Relaxed crystal structures

(H3O)F (Pnma), relaxed in r2SCAN+rVV10:
{"group": "Pnma", "cell": {"a": 5.616, "b": 4.145, "c": 6.295}, "sites": [["O", "4c", 0.3307, 0.25, 0.0574], ["F", "4c", 0.3714, 0.25, 0.6681], ["H", "4c", 0.3452, 0.25, 0.8948], ["H", "8d", 0.2397, 0.4534, 0.102]]}

Be2(BH4)F3 (P21), relaxed in r2SCAN+rVV10:
{"group": "P2_1", "cell": {"a": 4.752, "b": 4.718, "c": 9.055, "beta": 105.29}, "sites": [["Be", "2a", 0.9864, 0.9924, 0.0949], ["Be", "2a", 0.5506, 0.8, 0.2469], ["F", "2a", 0.009, 0.3003, 0.0433], ["F", "2a", 0.2464, 0.9114, 0.2313], ["F", "2a", 0.6941, 0.9514, 0.1377], ["B", "2a", 0.7287, 0.4753, 0.351], ["H", "2a", 0.7342, 0.7224, 0.4056], ["H", "2a", 0.5522, 0.4792, 0.22], ["H", "2a", 0.9669, 0.424, 0.3366], ["H", "2a", 0.6289, 0.3207, 0.4291]]}

Be2(BH4)F3 (P-1), relaxed in r2SCAN+rVV10:
{"group": "P-1", "cell": {"a": 6.173, "b": 5.033, "c": 7.111, "alpha": 77.23, "beta": 99.32, "gamma": 117.17}, "sites": [["Be", "2i", 0.1036, 0.7283, 0.229], ["Be", "2i", 0.852, 0.1007, 0.2122], ["F", "2i", 0.0001, 0.9177, 0.2965], ["F", "2i", -0.0558, 0.3898, 0.3017], ["F", "2i", 0.0956, 0.7996, 0.0074], ["B", "2i", 0.486, -0.1992, 0.2845], ["H", "2i", 0.3512, -0.1301, 0.3518], ["H", "2i", 0.3915, 0.5691, 0.219], ["H", "2i", 0.6282, 0.7944, 0.4204], ["H", "2i", 0.5712, 0.012, 0.1521]]}

(NH4)2BeF4 (Pnma), relaxed in r2SCAN+rVV10:
{"group": "Pnma", "cell": {"a": 7.383, "b": 5.95, "c": 10.306}, "sites": [["Be", "4c", 0.2571, 0.25, 0.4211], ["F", "4c", 0.0621, 0.25, 0.3626], ["F", "4c", 0.2517, 0.25, 0.5709], ["F", "8d", 0.3516, 0.0325, 0.3754], ["N", "4c", 0.6955, 0.25, 0.3988], ["N", "4c", 0.9347, 0.25, 0.6992], ["H", "4c", 0.8328, 0.25, 0.3788], ["H", "4c", 0.6214, 0.25, 0.3144], ["H", "8d", 0.6626, 0.1108, 0.4525], ["H", "4c", 0.0538, 0.25, 0.6461], ["H", "4c", 0.9643, 0.25, 0.7958], ["H", "8d", 0.8572, 0.1114, 0.6782]]}

Mg2(BH4)F3 (R-3), relaxed in r2SCAN+rVV10:
{"group": "R-3", "cell": {"a": 5.05, "c": 32.983}, "sites": [["Mg", "6c", 0, 0, 0.3334], ["Mg", "6c", 0, 0, 0.0635], ["F", "18f", 0.3365, 0.0005, 0.0317], ["B", "6c", 0, 0, 0.1265], ["H", "6c", 0, 0, 0.1624], ["H", "18f", 0.2175, 0.2397, 0.1123]]}

Be2(BH4)F3 (C2), relaxed in r2SCAN+rVV10:
{"group": "C2", "cell": {"a": 8.634, "b": 4.681, "c": 5.085, "beta": 109.82}, "sites": [["Be", "4c", 0.1415, 0, 0.3988], ["B", "2a", 0, 0.799, 0], ["H", "4c", 0.0257, 0.6551, 0.8239], ["H", "4c", 0.1205, 0.9588, 0.0815], ["F", "2b", 0, 0.0938, 0.5], ["F", "4c", 0.2495, 0.7678, 0.5831]]}

Be2(BH4)F3 (P21/c), relaxed in r2SCAN+rVV10:
{"group": "P2_1/n", "cell": {"a": 4.752, "b": 4.71, "c": 17.498, "beta": 89.32}, "sites": [["Be", "4e", 0.6866, 0.827, 0.7973], ["Be", "4e", 0.1714, 0.6338, 0.8732], ["F", "4e", 0.7359, 0.1359, 0.772], ["F", "4e", 0.8751, 0.7445, 0.8653], ["F", "4e", 0.3718, 0.7848, 0.8185], ["B", "4e", 0.2949, 0.3099, 0.9259], ["H", "4e", 0.2718, 0.5585, 0.9526], ["H", "4e", 0.1872, 0.3121, 0.8604], ["H", "4e", 0.5404, 0.2571, 0.9189], ["H", "4e", 0.1536, 0.1571, 0.9653]]}
